Relaxed crystal structures

Cr2Ta2O11 (R-3m), relaxed in r2SCAN+rVV10:
{"group": "R-3m", "cell": {"a": 5.527, "c": 23.794}, "sites": [["Cr", "6c", 0, 0, 0.3815], ["Ta", "6c", 0, 0, 0.1236], ["O", "6c", 0, 0, 0.3157], ["O", "9d", 0.5, 0, 0.5], ["O", "18h", 0.1645, 0.8355, 0.5957]]}

Cr15Ta16MoO88 (R3m), relaxed in r2SCAN+rVV10:
{"group": "R3m", "cell": {"a": 11.068, "c": 47.762}, "sites": [["Cr", "3a", 0, 0, 0], ["Cr", "3a", 0, 0, 0.1178], ["Cr", "3a", 0, 0, 0.4991], ["Cr", "9b", 0.1666, 0.8334, 0.3334], ["Cr", "9b", 0.1666, 0.8334, 0.4512], ["Cr", "9b", 0.1671, 0.8329, 0.8323], ["Cr", "9b", 0.1667, 0.8333, 0.9503], ["Ta", "3a", 0, 0, 0.2463], ["Ta", "3a", 0, 0, 0.3707], ["Ta", "3a", 0, 0, 0.747], ["Ta", "3a", 0, 0, 0.8692], ["Ta", "9b", 0.1667, 0.8333, 0.0804], ["Ta", "9b", 0.1666, 0.8334, 0.2034], ["Ta", "9b", 0.1668, 0.8332, 0.7043], ["Ta", "9b", 0.1676, 0.8324, 0.5792], ["Mo", "3a", 0, 0, 0.6195], ["O", "3a", 0, 0, 0.1506], ["O", "3a", 0, 0, 0.4663], ["O", "3a", 0, 0, 0.6549], ["O", "3a", 0, 0, 0.9672], ["O", "9b", 0.0822, 0.9178, 0.1065], ["O", "9b", 0.0834, 0.9166, 0.2248], ["O", "9b", 0.0834, 0.9166, 0.7257], ["O", "9b", 0.0839, 0.9161, 0.3439], ["O", "9b", 0.0845, 0.9155, 0.8431], ["O", "9b", 0.0879, 0.9121, 0.607], ["O", "9b", 0.1665, 0.8335, 0.4839], ["O", "9b", 0.1658, 0.8342, 0.9831], ["O", "9b", 0.168, 0.832, 0.7995], ["O", "9b", 0.1693, 0.8307, 0.3005], ["O", "9b", 0.2488, 0.7512, 0.4399], ["O", "9b", 0.2491, 0.7509, 0.9392], ["O", "9b", 0.2498, 0.7502, 0.0586], ["O", "9b", 0.2504, 0.7496, 0.5575], ["O", "9b", 0.2511, 0.7489, 0.1771], ["O", "9b", 0.2511, 0.7489, 0.678], ["O", "18c", 0.0023, 0.2508, 0.4398], ["O", "18c", 0.0034, 0.2507, 0.9386], ["O", "18c", 0.0835, 0.4138, 0.3451], ["O", "18c", 0.0844, 0.4155, 0.8438], ["O", "18c", 0.0841, 0.4174, 0.2247], ["O", "18c", 0.0838, 0.417, 0.7258]]}

Cr15Ta16O84(SeO4) (R3m), relaxed in r2SCAN+rVV10:
{"group": "R3m", "cell": {"a": 11.042, "c": 47.797}, "sites": [["Cr", "3a", 0, 0, 0], ["Cr", "3a", 0, 0, 0.1182], ["Cr", "3a", 0, 0, 0.4997], ["Cr", "9b", 0.1668, 0.8332, 0.3334], ["Cr", "9b", 0.1666, 0.8334, 0.4515], ["Cr", "9b", 0.1667, 0.8333, 0.833], ["Cr", "9b", 0.1666, 0.8334, 0.9512], ["Ta", "3a", 0, 0, 0.2468], ["Ta", "3a", 0, 0, 0.3708], ["Ta", "3a", 0, 0, 0.7472], ["Ta", "3a", 0, 0, 0.8705], ["Ta", "9b", 0.1666, 0.8334, 0.0805], ["Ta", "9b", 0.1667, 0.8333, 0.204], ["Ta", "9b", 0.1668, 0.8332, 0.5802], ["Ta", "9b", 0.1666, 0.8334, 0.7043], ["Se", "3a", 0, 0, 0.6187], ["O", "3a", 0, 0, 0.151], ["O", "3a", 0, 0, 0.4669], ["O", "3a", 0, 0, 0.652], ["O", "3a", 0, 0, 0.9672], ["O", "9b", 0.0802, 0.9198, 0.6058], ["O", "9b", 0.0823, 0.9177, 0.1069], ["O", "9b", 0.0833, 0.9167, 0.2254], ["O", "9b", 0.0833, 0.9167, 0.7258], ["O", "9b", 0.0842, 0.9158, 0.3444], ["O", "9b", 0.0844, 0.9156, 0.8447], ["O", "9b", 0.166, 0.834, 0.8003], ["O", "9b", 0.1674, 0.8326, 0.3006], ["O", "9b", 0.1667, 0.8333, 0.4843], ["O", "9b", 0.1666, 0.8334, 0.9839], ["O", "9b", 0.2489, 0.7511, 0.4401], ["O", "9b", 0.2488, 0.7512, 0.9398], ["O", "9b", 0.2499, 0.7501, 0.059], ["O", "9b", 0.2498, 0.7502, 0.5589], ["O", "9b", 0.251, 0.749, 0.1777], ["O", "9b", 0.2511, 0.7489, 0.678], ["O", "18c", 0.0003, 0.2507, 0.5586], ["O", "18c", 0.0021, 0.2509, 0.4402], ["O", "18c", 0.0017, 0.2511, 0.9399], ["O", "18c", 0.0833, 0.4142, 0.3449], ["O", "18c", 0.0837, 0.4169, 0.7259], ["O", "18c", 0.0848, 0.4161, 0.8442]]}

Cr16Ta15VO88 (R3m), relaxed in r2SCAN+rVV10:
{"group": "R3m", "cell": {"a": 11.028, "c": 47.657}, "sites": [["Cr", "3a", 0, 0, 0], ["Cr", "3a", 0, 0, 0.1186], ["Cr", "3a", 0, 0, 0.4993], ["Cr", "3a", 0, 0, 0.6185], ["Cr", "9b", 0.1664, 0.8336, 0.8331], ["Cr", "9b", 0.1674, 0.8326, 0.3337], ["Cr", "9b", 0.1669, 0.8331, 0.9517], ["Cr", "9b", 0.1721, 0.8279, 0.4505], ["Ta", "3a", 0, 0, 0.247], ["Ta", "3a", 0, 0, 0.3709], ["Ta", "3a", 0, 0, 0.871], ["Ta", "9b", 0.1664, 0.8336, 0.5806], ["Ta", "9b", 0.1668, 0.8332, 0.2039], ["Ta", "9b", 0.1686, 0.8314, 0.0819], ["Ta", "9b", 0.1688, 0.8312, 0.7048], ["V", "3a", 0, 0, 0.7422], ["O", "3a", 0, 0, 0.1515], ["O", "3a", 0, 0, 0.4664], ["O", "3a", 0, 0, 0.6514], ["O", "3a", 0, 0, 0.9672], ["O", "9b", 0.0794, 0.9206, 0.7256], ["O", "9b", 0.0823, 0.9177, 0.1072], ["O", "9b", 0.0823, 0.9177, 0.6071], ["O", "9b", 0.0835, 0.9165, 0.2256], ["O", "9b", 0.0847, 0.9153, 0.3449], ["O", "9b", 0.0845, 0.9155, 0.8449], ["O", "9b", 0.1656, 0.8344, 0.8002], ["O", "9b", 0.1674, 0.8326, 0.3008], ["O", "9b", 0.1667, 0.8333, 0.9846], ["O", "9b", 0.1751, 0.8249, 0.4834], ["O", "9b", 0.2492, 0.7508, 0.9403], ["O", "9b", 0.25, 0.75, 0.0593], ["O", "9b", 0.2501, 0.7499, 0.5593], ["O", "9b", 0.2509, 0.7491, 0.1774], ["O", "9b", 0.2512, 0.7488, 0.4377], ["O", "9b", 0.2508, 0.7492, 0.678], ["O", "18c", 0, 0.2497, 0.5589], ["O", "18c", 0.0021, 0.2513, 0.9403], ["O", "18c", 0.0036, 0.255, 0.44], ["O", "18c", 0.0834, 0.4166, 0.7261], ["O", "18c", 0.0843, 0.4157, 0.8443], ["O", "18c", 0.0852, 0.417, 0.3451]]}

Cr15Ta16PoO88 (R3m), relaxed in r2SCAN+rVV10:
{"group": "R3m", "cell": {"a": 11.068, "c": 48.19}, "sites": [["Cr", "3a", 0, 0, 0], ["Cr", "3a", 0, 0, 0.1169], ["Cr", "3a", 0, 0, 0.4978], ["Cr", "9b", 0.1666, 0.8334, 0.3336], ["Cr", "9b", 0.1666, 0.8334, 0.4502], ["Cr", "9b", 0.1671, 0.8329, 0.8309], ["Cr", "9b", 0.1666, 0.8334, 0.948], ["Ta", "3a", 0, 0, 0.2444], ["Ta", "3a", 0, 0, 0.3702], ["Ta", "3a", 0, 0, 0.7463], ["Ta", "3a", 0, 0, 0.8675], ["Ta", "9b", 0.1668, 0.8332, 0.0799], ["Ta", "9b", 0.1665, 0.8335, 0.2017], ["Ta", "9b", 0.1675, 0.8325, 0.5771], ["Ta", "9b", 0.1672, 0.8328, 0.7042], ["Po", "3a", 0, 0, 0.6222], ["O", "3a", 0, 0, 0.1494], ["O", "3a", 0, 0, 0.4653], ["O", "3a", 0, 0, 0.6613], ["O", "3a", 0, 0, 0.9675], ["O", "9b", 0.0823, 0.9177, 0.1058], ["O", "9b", 0.0834, 0.9166, 0.223], ["O", "9b", 0.0832, 0.9168, 0.343], ["O", "9b", 0.0834, 0.9166, 0.7252], ["O", "9b", 0.0845, 0.9155, 0.8417], ["O", "9b", 0.0918, 0.9082, 0.6055], ["O", "9b", 0.1652, 0.8348, 0.9806], ["O", "9b", 0.1667, 0.8333, 0.4827], ["O", "9b", 0.1678, 0.8322, 0.7984], ["O", "9b", 0.1731, 0.8269, 0.301], ["O", "9b", 0.2488, 0.7512, 0.439], ["O", "9b", 0.2492, 0.7508, 0.9371], ["O", "9b", 0.2496, 0.7504, 0.0577], ["O", "9b", 0.2503, 0.7497, 0.5555], ["O", "9b", 0.2511, 0.7489, 0.1756], ["O", "9b", 0.2511, 0.7489, 0.678], ["O", "18c", 0, 0.2493, 0.5561], ["O", "18c", 0.0023, 0.2504, 0.439], ["O", "18c", 0.0041, 0.2503, 0.9362], ["O", "18c", 0.0817, 0.4108, 0.3456], ["O", "18c", 0.0846, 0.4157, 0.8423], ["O", "18c", 0.0846, 0.4176, 0.7256]]}

Cr15Ta16TeO88 (R3m), relaxed in r2SCAN+rVV10:
{"group": "R3m", "cell": {"a": 11.058, "c": 48.02}, "sites": [["Cr", "3a", 0, 0, 0], ["Cr", "3a", 0, 0, 0.1174], ["Cr", "3a", 0, 0, 0.4986], ["Cr", "9b", 0.1667, 0.8333, 0.3335], ["Cr", "9b", 0.1666, 0.8334, 0.4507], ["Cr", "9b", 0.1671, 0.8329, 0.8317], ["Cr", "9b", 0.1665, 0.8335, 0.9494], ["Ta", "3a", 0, 0, 0.2455], ["Ta", "3a", 0, 0, 0.3705], ["Ta", "3a", 0, 0, 0.7467], ["Ta", "3a", 0, 0, 0.8685], ["Ta", "9b", 0.1667, 0.8333, 0.0801], ["Ta", "9b", 0.1667, 0.8333, 0.2027], ["Ta", "9b", 0.1669, 0.8331, 0.7042], ["Ta", "9b", 0.1677, 0.8323, 0.5783], ["Te", "3a", 0, 0, 0.6207], ["O", "3a", 0, 0, 0.15], ["O", "3a", 0, 0, 0.466], ["O", "3a", 0, 0, 0.6575], ["O", "3a", 0, 0, 0.9674], ["O", "9b", 0.0823, 0.9177, 0.1062], ["O", "9b", 0.0834, 0.9166, 0.2241], ["O", "9b", 0.0834, 0.9166, 0.7255], ["O", "9b", 0.0837, 0.9163, 0.3435], ["O", "9b", 0.0846, 0.9154, 0.8428], ["O", "9b", 0.087, 0.913, 0.6055], ["O", "9b", 0.1657, 0.8343, 0.982], ["O", "9b", 0.1666, 0.8334, 0.4833], ["O", "9b", 0.1675, 0.8325, 0.7991], ["O", "9b", 0.1706, 0.8294, 0.3008], ["O", "9b", 0.2488, 0.7512, 0.4395], ["O", "9b", 0.249, 0.751, 0.9383], ["O", "9b", 0.2497, 0.7503, 0.0582], ["O", "9b", 0.2502, 0.7498, 0.5568], ["O", "9b", 0.2511, 0.7489, 0.1765], ["O", "9b", 0.2511, 0.7489, 0.678], ["O", "18c", 0.0002, 0.25, 0.5572], ["O", "18c", 0.0022, 0.2506, 0.4395], ["O", "18c", 0.003, 0.2505, 0.9378], ["O", "18c", 0.0823, 0.4121, 0.3453], ["O", "18c", 0.0842, 0.4173, 0.7257], ["O", "18c", 0.0847, 0.4159, 0.8431]]}

Cr15Ta16O84(SO4) (R3m), relaxed in r2SCAN+rVV10:
{"group": "R3m", "cell": {"a": 11.026, "c": 47.644}, "sites": [["Cr", "3a", 0, 0, 0], ["Cr", "3a", 0, 0, 0.1187], ["Cr", "3a", 0, 0, 0.5004], ["Cr", "9b", 0.166, 0.834, 0.8341], ["Cr", "9b", 0.1671, 0.8329, 0.3332], ["Cr", "9b", 0.1666, 0.8334, 0.4521], ["Cr", "9b", 0.1665, 0.8335, 0.9525], ["Ta", "3a", 0, 0, 0.2479], ["Ta", "3a", 0, 0, 0.3709], ["Ta", "3a", 0, 0, 0.7476], ["Ta", "3a", 0, 0, 0.8727], ["Ta", "9b", 0.1653, 0.8347, 0.5817], ["Ta", "9b", 0.1665, 0.8335, 0.7044], ["Ta", "9b", 0.1668, 0.8332, 0.0808], ["Ta", "9b", 0.1666, 0.8334, 0.2048], ["S", "3a", 0, 0, 0.6167], ["O", "3a", 0, 0, 0.1516], ["O", "3a", 0, 0, 0.4676], ["O", "3a", 0, 0, 0.6466], ["O", "3a", 0, 0, 0.9671], ["O", "9b", 0.0729, 0.9271, 0.6051], ["O", "9b", 0.0824, 0.9176, 0.1073], ["O", "9b", 0.0833, 0.9167, 0.2264], ["O", "9b", 0.0833, 0.9167, 0.726], ["O", "9b", 0.0843, 0.9157, 0.8464], ["O", "9b", 0.0846, 0.9154, 0.3446], ["O", "9b", 0.1641, 0.8359, 0.8012], ["O", "9b", 0.1667, 0.8333, 0.3003], ["O", "9b", 0.1668, 0.8332, 0.485], ["O", "9b", 0.1672, 0.8328, 0.9854], ["O", "9b", 0.2489, 0.7511, 0.4406], ["O", "9b", 0.2493, 0.7507, 0.5608], ["O", "9b", 0.2487, 0.7513, 0.941], ["O", "9b", 0.2501, 0.7499, 0.0593], ["O", "9b", 0.251, 0.749, 0.1785], ["O", "9b", 0.251, 0.749, 0.678], ["O", "18c", 0.0002, 0.2514, 0.5596], ["O", "18c", 0.0005, 0.2518, 0.9415], ["O", "18c", 0.002, 0.2509, 0.4407], ["O", "18c", 0.0833, 0.4166, 0.726], ["O", "18c", 0.0841, 0.4157, 0.3446], ["O", "18c", 0.0847, 0.4161, 0.845]]}

Cr16Ta15NbO88 (R3m), relaxed in r2SCAN+rVV10:
{"group": "R3m", "cell": {"a": 11.055, "c": 47.581}, "sites": [["Cr", "3a", 0, 0, 0], ["Cr", "3a", 0, 0, 0.1185], ["Cr", "3a", 0, 0, 0.4997], ["Cr", "3a", 0, 0, 0.6185], ["Cr", "9b", 0.1667, 0.8333, 0.3334], ["Cr", "9b", 0.1667, 0.8333, 0.4518], ["Cr", "9b", 0.1668, 0.8332, 0.8334], ["Cr", "9b", 0.1669, 0.8331, 0.9518], ["Ta", "3a", 0, 0, 0.371], ["Ta", "3a", 0, 0, 0.7474], ["Ta", "3a", 0, 0, 0.871], ["Ta", "9b", 0.1667, 0.8333, 0.0807], ["Ta", "9b", 0.1671, 0.8329, 0.581], ["Ta", "9b", 0.1667, 0.8333, 0.7044], ["Ta", "9b", 0.1677, 0.8323, 0.2044], ["Nb", "3a", 0, 0, 0.2467], ["O", "3a", 0, 0, 0.1514], ["O", "3a", 0, 0, 0.4668], ["O", "3a", 0, 0, 0.6514], ["O", "3a", 0, 0, 0.9671], ["O", "9b", 0.0822, 0.9178, 0.1071], ["O", "9b", 0.0822, 0.9178, 0.6071], ["O", "9b", 0.0834, 0.9166, 0.7259], ["O", "9b", 0.0835, 0.9165, 0.226], ["O", "9b", 0.0844, 0.9156, 0.3447], ["O", "9b", 0.0845, 0.9155, 0.8447], ["O", "9b", 0.1667, 0.8333, 0.3004], ["O", "9b", 0.1666, 0.8334, 0.4847], ["O", "9b", 0.1669, 0.8331, 0.8005], ["O", "9b", 0.1665, 0.8335, 0.9848], ["O", "9b", 0.2489, 0.7511, 0.4405], ["O", "9b", 0.2487, 0.7513, 0.9407], ["O", "9b", 0.25, 0.75, 0.0593], ["O", "9b", 0.25, 0.75, 0.5592], ["O", "9b", 0.2511, 0.7489, 0.1777], ["O", "9b", 0.2511, 0.7489, 0.678], ["O", "18c", 0, 0.25, 0.0592], ["O", "18c", 0.0003, 0.2497, 0.5592], ["O", "18c", 0.0022, 0.2511, 0.4404], ["O", "18c", 0.0021, 0.2514, 0.9404], ["O", "18c", 0.0844, 0.4156, 0.3447], ["O", "18c", 0.0846, 0.4159, 0.8448]]}

Cr15Ta16WO88 (R3m), relaxed in r2SCAN+rVV10:
{"group": "R3m", "cell": {"a": 11.069, "c": 47.78}, "sites": [["Cr", "3a", 0, 0, 0], ["Cr", "3a", 0, 0, 0.1177], ["Cr", "3a", 0, 0, 0.4991], ["Cr", "9b", 0.1667, 0.8333, 0.3334], ["Cr", "9b", 0.1666, 0.8334, 0.4511], ["Cr", "9b", 0.1672, 0.8328, 0.8321], ["Cr", "9b", 0.1666, 0.8334, 0.9501], ["Ta", "3a", 0, 0, 0.2462], ["Ta", "3a", 0, 0, 0.3706], ["Ta", "3a", 0, 0, 0.7469], ["Ta", "3a", 0, 0, 0.8689], ["Ta", "9b", 0.1667, 0.8333, 0.0803], ["Ta", "9b", 0.1667, 0.8333, 0.2033], ["Ta", "9b", 0.1668, 0.8332, 0.7043], ["Ta", "9b", 0.1679, 0.8321, 0.579], ["W", "3a", 0, 0, 0.6194], ["O", "3a", 0, 0, 0.1505], ["O", "3a", 0, 0, 0.4663], ["O", "3a", 0, 0, 0.6552], ["O", "3a", 0, 0, 0.9672], ["O", "9b", 0.0822, 0.9178, 0.1065], ["O", "9b", 0.0834, 0.9166, 0.2247], ["O", "9b", 0.0834, 0.9166, 0.7257], ["O", "9b", 0.0839, 0.9161, 0.3438], ["O", "9b", 0.0846, 0.9154, 0.8429], ["O", "9b", 0.0882, 0.9118, 0.6069], ["O", "9b", 0.1664, 0.8336, 0.4839], ["O", "9b", 0.1657, 0.8343, 0.9829], ["O", "9b", 0.1682, 0.8318, 0.7994], ["O", "9b", 0.1698, 0.8302, 0.3005], ["O", "9b", 0.2488, 0.7512, 0.4399], ["O", "9b", 0.2491, 0.7509, 0.9391], ["O", "9b", 0.2498, 0.7502, 0.0584], ["O", "9b", 0.2504, 0.7496, 0.5572], ["O", "9b", 0.2511, 0.7489, 0.177], ["O", "9b", 0.2511, 0.7489, 0.678], ["O", "18c", 0, 0.2493, 0.558], ["O", "18c", 0.0023, 0.2508, 0.4398], ["O", "18c", 0.0035, 0.2506, 0.9385], ["O", "18c", 0.0832, 0.4133, 0.3451], ["O", "18c", 0.0845, 0.4155, 0.8437], ["O", "18c", 0.0839, 0.4171, 0.7257]]}
